Relaxed structures from a DFT study of atomic C adsorbed on Rh(111) precovered with 4.0 CO per nm²

They can include metastable forms and reference structures, such as a clean host or a free molecule. Learned potentials proposed many of the starting structures, and made any amorphous part.

A slab (C5O4Rh64), relaxed in rev-vdW-DF2 with the first 32 atoms held:
73
Lattice="10.7803 0 0 -5.3901 9.336 0 0 0 22.5" pbc="T T F"
Rh 0 1.556 6
Rh 2.695 1.556 6
Rh 5.39 1.556 6
Rh 8.085 1.556 6
Rh -1.347 3.89 6
Rh 1.347 3.89 6
Rh 4.043 3.89 6
Rh 6.738 3.89 6
Rh -2.695 6.224 6
Rh 0 6.224 6
Rh 2.695 6.224 6
Rh 5.39 6.224 6
Rh -4.043 8.558 6
Rh -1.348 8.558 6
Rh 1.348 8.558 6
Rh 4.043 8.558 6
Rh 1.347 0.778 8.2
Rh 4.043 0.778 8.2
Rh 6.738 0.778 8.2
Rh 9.433 0.778 8.2
Rh 0 3.112 8.2
Rh 2.695 3.112 8.2
Rh 5.39 3.112 8.2
Rh 8.085 3.112 8.2
Rh -1.347 5.446 8.2
Rh 1.347 5.446 8.2
Rh 4.043 5.446 8.2
Rh 6.738 5.446 8.2
Rh -2.695 7.78 8.2
Rh 0 7.78 8.2
Rh 2.695 7.78 8.2
Rh 5.39 7.78 8.2
Rh -2.698 9.334 10.349
Rh 10.773 0.004 10.366
Rh 1.341 2.339 10.367
Rh 4.039 2.341 10.364
Rh 6.733 2.335 10.369
Rh 9.427 2.339 10.373
Rh -0.001 4.666 10.363
Rh 2.694 4.667 10.366
Rh 5.39 4.663 10.358
Rh 8.088 4.66 10.353
Rh -1.351 7.012 10.366
Rh 1.346 7.008 10.355
Rh 4.035 7.012 10.365
Rh 6.729 7.009 10.369
Rh 0.002 9.33 10.362
Rh 2.698 9.333 10.377
Rh -1.37 3.944 12.523
Rh 4.045 3.911 12.526
Rh -1.381 8.612 12.514
Rh 2.701 1.542 12.594
Rh 5.359 1.56 12.604
Rh 1.338 3.874 12.587
Rh 6.729 3.894 12.591
Rh -2.701 6.21 12.602
Rh -0.076 6.188 12.594
Rh 2.76 6.182 12.591
Rh 5.379 6.215 12.589
Rh -4.027 8.552 12.594
Rh 1.318 8.608 12.593
Rh 4.056 8.592 12.58
Rh -0.014 1.562 12.672
Rh 8.084 1.567 12.688
C 1.342 6.988 13.547
C 1.372 2.345 14.01
C 6.709 2.365 14.02
C 6.735 7.002 13.98
C 9.437 0.754 14.086
O 1.475 2.404 15.187
O 6.6 2.427 15.196
O 6.718 7.013 15.164
O 9.438 0.625 15.257

A slab (C5O4Rh64), relaxed in rev-vdW-DF2 with the first 32 atoms held:
73
Lattice="10.7803 0 0 -5.3901 9.336 0 0 0 22.5" pbc="T T F"
Rh 0 1.556 6
Rh 2.695 1.556 6
Rh 5.39 1.556 6
Rh 8.085 1.556 6
Rh -1.347 3.89 6
Rh 1.347 3.89 6
Rh 4.043 3.89 6
Rh 6.738 3.89 6
Rh -2.695 6.224 6
Rh 0 6.224 6
Rh 2.695 6.224 6
Rh 5.39 6.224 6
Rh -4.043 8.558 6
Rh -1.348 8.558 6
Rh 1.348 8.558 6
Rh 4.043 8.558 6
Rh 1.347 0.778 8.2
Rh 4.043 0.778 8.2
Rh 6.738 0.778 8.2
Rh 9.433 0.778 8.2
Rh 0 3.112 8.2
Rh 2.695 3.112 8.2
Rh 5.39 3.112 8.2
Rh 8.085 3.112 8.2
Rh -1.347 5.446 8.2
Rh 1.347 5.446 8.2
Rh 4.043 5.446 8.2
Rh 6.738 5.446 8.2
Rh -2.695 7.78 8.2
Rh 0 7.78 8.2
Rh 2.695 7.78 8.2
Rh 5.39 7.78 8.2
Rh 2.697 -0.001 10.348
Rh 8.087 0.005 10.384
Rh 10.772 0 10.365
Rh 1.343 2.336 10.355
Rh 4.04 2.333 10.372
Rh 6.737 2.341 10.368
Rh 9.411 2.333 10.381
Rh -2.698 4.679 10.377
Rh 0 4.671 10.368
Rh 2.683 4.671 10.365
Rh 5.395 4.664 10.357
Rh -1.356 7.009 10.378
Rh 1.339 7.014 10.359
Rh 4.043 7.009 10.365
Rh 6.733 7.004 10.371
Rh -0.01 9.329 10.37
Rh -1.343 3.884 12.532
Rh 1.314 3.863 12.517
Rh 6.733 3.916 12.517
Rh 5.375 6.195 12.525
Rh -1.405 8.577 12.511
Rh 0 1.589 12.592
Rh 2.68 1.568 12.593
Rh 5.374 1.563 12.609
Rh 4.036 3.91 12.596
Rh -0.069 6.19 12.595
Rh 2.759 6.191 12.596
Rh -4.028 8.567 12.6
Rh 1.338 8.629 12.596
Rh 4.058 8.562 12.592
Rh 8.053 1.587 12.709
Rh -2.718 6.228 12.72
C 1.34 7 13.548
C 0.029 0.012 13.958
C 4.021 2.342 13.977
C 7.85 1.69 14.539
C -2.758 6.262 14.561
O 0.007 0.02 15.146
O 4.011 2.346 15.163
O 7.734 1.754 15.683
O -2.781 6.282 15.713

A slab (C5O4Rh64), relaxed in rev-vdW-DF2 with the first 32 atoms held:
73
Lattice="10.7803 0 0 -5.3901 9.336 0 0 0 22.5" pbc="T T F"
Rh 0 1.556 6
Rh 2.695 1.556 6
Rh 5.39 1.556 6
Rh 8.085 1.556 6
Rh -1.347 3.89 6
Rh 1.347 3.89 6
Rh 4.043 3.89 6
Rh 6.738 3.89 6
Rh -2.695 6.224 6
Rh 0 6.224 6
Rh 2.695 6.224 6
Rh 5.39 6.224 6
Rh -4.043 8.558 6
Rh -1.348 8.558 6
Rh 1.348 8.558 6
Rh 4.043 8.558 6
Rh 1.347 0.778 8.2
Rh 4.043 0.778 8.2
Rh 6.738 0.778 8.2
Rh 9.433 0.778 8.2
Rh 0 3.112 8.2
Rh 2.695 3.112 8.2
Rh 5.39 3.112 8.2
Rh 8.085 3.112 8.2
Rh -1.347 5.446 8.2
Rh 1.347 5.446 8.2
Rh 4.043 5.446 8.2
Rh 6.738 5.446 8.2
Rh -2.695 7.78 8.2
Rh 0 7.78 8.2
Rh 2.695 7.78 8.2
Rh 5.39 7.78 8.2
Rh -1.353 2.349 10.366
Rh 1.338 2.339 10.354
Rh 4.038 2.348 10.367
Rh 6.731 2.341 10.374
Rh -0.016 4.665 10.366
Rh 2.707 4.659 10.366
Rh 5.386 4.671 10.37
Rh 8.084 4.669 10.368
Rh -1.357 7.004 10.374
Rh 1.344 7.012 10.362
Rh 4.036 7.006 10.372
Rh 6.733 7.003 10.37
Rh -5.376 9.33 10.366
Rh -2.709 9.333 10.367
Rh 0.007 9.332 10.362
Rh 2.685 9.334 10.362
Rh -1.356 3.895 12.509
Rh 4.025 3.895 12.509
Rh -4.056 8.571 12.509
Rh 1.338 8.563 12.508
Rh -0.081 1.523 12.593
Rh 2.766 1.515 12.599
Rh 5.381 1.552 12.597
Rh 8.079 1.555 12.606
Rh 1.336 3.977 12.592
Rh -0.003 6.23 12.606
Rh 2.673 6.229 12.599
Rh -1.349 8.568 12.597
Rh 4.026 8.575 12.6
Rh 6.731 3.908 12.678
Rh -2.714 6.22 12.678
Rh 5.382 6.229 12.688
C 1.344 2.336 13.533
C 6.73 2.32 14.025
C -1.338 7.017 14.025
C 4.005 7.024 14.025
C 6.709 5.464 14.138
O 6.72 2.21 15.201
O -1.248 7.079 15.202
O 3.898 7.084 15.201
O 6.715 5.46 15.314

A slab (C5O4Rh64), relaxed in rev-vdW-DF2 with the first 32 atoms held:
73
Lattice="10.7803 0 0 -5.3901 9.336 0 0 0 22.5" pbc="T T F"
Rh 0 1.556 6
Rh 2.695 1.556 6
Rh 5.39 1.556 6
Rh 8.085 1.556 6
Rh -1.347 3.89 6
Rh 1.347 3.89 6
Rh 4.043 3.89 6
Rh 6.738 3.89 6
Rh -2.695 6.224 6
Rh 0 6.224 6
Rh 2.695 6.224 6
Rh 5.39 6.224 6
Rh -4.043 8.558 6
Rh -1.348 8.558 6
Rh 1.348 8.558 6
Rh 4.043 8.558 6
Rh 1.347 0.778 8.2
Rh 4.043 0.778 8.2
Rh 6.738 0.778 8.2
Rh 9.433 0.778 8.2
Rh 0 3.112 8.2
Rh 2.695 3.112 8.2
Rh 5.39 3.112 8.2
Rh 8.085 3.112 8.2
Rh -1.347 5.446 8.2
Rh 1.347 5.446 8.2
Rh 4.043 5.446 8.2
Rh 6.738 5.446 8.2
Rh -2.695 7.78 8.2
Rh 0 7.78 8.2
Rh 2.695 7.78 8.2
Rh 5.39 7.78 8.2
Rh 1.343 2.329 10.347
Rh 4.041 2.33 10.355
Rh 6.727 2.331 10.367
Rh 9.434 2.326 10.364
Rh -2.696 4.679 10.356
Rh -0.007 4.677 10.367
Rh 2.689 4.679 10.362
Rh 5.384 4.681 10.373
Rh -4.038 7.011 10.377
Rh -1.358 7.006 10.366
Rh 1.352 7.003 10.376
Rh 4.038 7.006 10.363
Rh -2.71 9.321 10.382
Rh 0.002 9.334 10.368
Rh 2.692 9.331 10.356
Rh 5.384 9.334 10.373
Rh 0.024 1.612 12.516
Rh 2.688 1.583 12.522
Rh 5.326 1.561 12.512
Rh -1.382 3.868 12.524
Rh 8.074 1.643 12.597
Rh 1.333 3.878 12.6
Rh 4.029 3.868 12.602
Rh 6.747 3.901 12.606
Rh -2.693 6.221 12.589
Rh 2.672 6.198 12.584
Rh 5.381 6.229 12.591
Rh 4.086 8.529 12.595
Rh -1.358 8.584 12.607
Rh 1.287 8.56 12.591
Rh -0.007 6.213 12.679
Rh -4.065 8.587 12.71
C 8.079 0.018 13.559
C 5.379 4.653 13.975
C 1.381 5.408 14.037
C -1.35 6.997 14.016
C -4.25 8.641 14.546
O 5.365 4.675 15.16
O 1.473 5.362 15.214
O -1.46 7.061 15.193
O -4.361 8.673 15.691

A slab (C5O4Rh64), relaxed in rev-vdW-DF2 with the first 32 atoms held:
73
Lattice="10.7803 0 0 -5.3901 9.336 0 0 0 22.5" pbc="T T F"
Rh 0 1.556 6
Rh 2.695 1.556 6
Rh 5.39 1.556 6
Rh 8.085 1.556 6
Rh -1.347 3.89 6
Rh 1.347 3.89 6
Rh 4.043 3.89 6
Rh 6.738 3.89 6
Rh -2.695 6.224 6
Rh 0 6.224 6
Rh 2.695 6.224 6
Rh 5.39 6.224 6
Rh -4.043 8.558 6
Rh -1.348 8.558 6
Rh 1.348 8.558 6
Rh 4.043 8.558 6
Rh 1.347 0.778 8.2
Rh 4.043 0.778 8.2
Rh 6.738 0.778 8.2
Rh 9.433 0.778 8.2
Rh 0 3.112 8.2
Rh 2.695 3.112 8.2
Rh 5.39 3.112 8.2
Rh 8.085 3.112 8.2
Rh -1.347 5.446 8.2
Rh 1.347 5.446 8.2
Rh 4.043 5.446 8.2
Rh 6.738 5.446 8.2
Rh -2.695 7.78 8.2
Rh 0 7.78 8.2
Rh 2.695 7.78 8.2
Rh 5.39 7.78 8.2
Rh 1.343 2.341 10.349
Rh 0.006 0.001 10.371
Rh 2.687 0.011 10.364
Rh 5.384 0.008 10.371
Rh 8.075 0.006 10.353
Rh 4.032 2.338 10.373
Rh 6.735 2.335 10.36
Rh 9.427 2.339 10.361
Rh -0.001 4.669 10.363
Rh 2.711 4.654 10.402
Rh 5.383 4.674 10.364
Rh 8.077 4.668 10.367
Rh -1.345 7 10.362
Rh 1.342 7.002 10.357
Rh 4.033 7.004 10.365
Rh 6.726 7.003 10.352
Rh 8.086 1.545 12.519
Rh 0.007 6.228 12.522
Rh -4.021 8.522 12.514
Rh -0.086 1.526 12.593
Rh 2.717 1.525 12.59
Rh 5.394 1.57 12.609
Rh -1.38 3.911 12.595
Rh 6.719 3.889 12.6
Rh 1.319 3.971 12.602
Rh 2.654 6.247 12.606
Rh 5.377 6.249 12.588
Rh -2.716 6.258 12.601
Rh -1.38 8.544 12.61
Rh 1.334 8.564 12.599
Rh 4.015 8.586 12.597
Rh 4.071 3.892 12.68
C 1.312 2.336 13.558
C -2.7 4.684 13.972
C 4.038 7.049 13.97
C 0.005 9.319 13.974
C 4.281 3.753 14.514
O 5.374 0.001 15.16
O 8.056 4.689 15.157
O 4.036 7.027 15.156
O 4.386 3.674 15.657
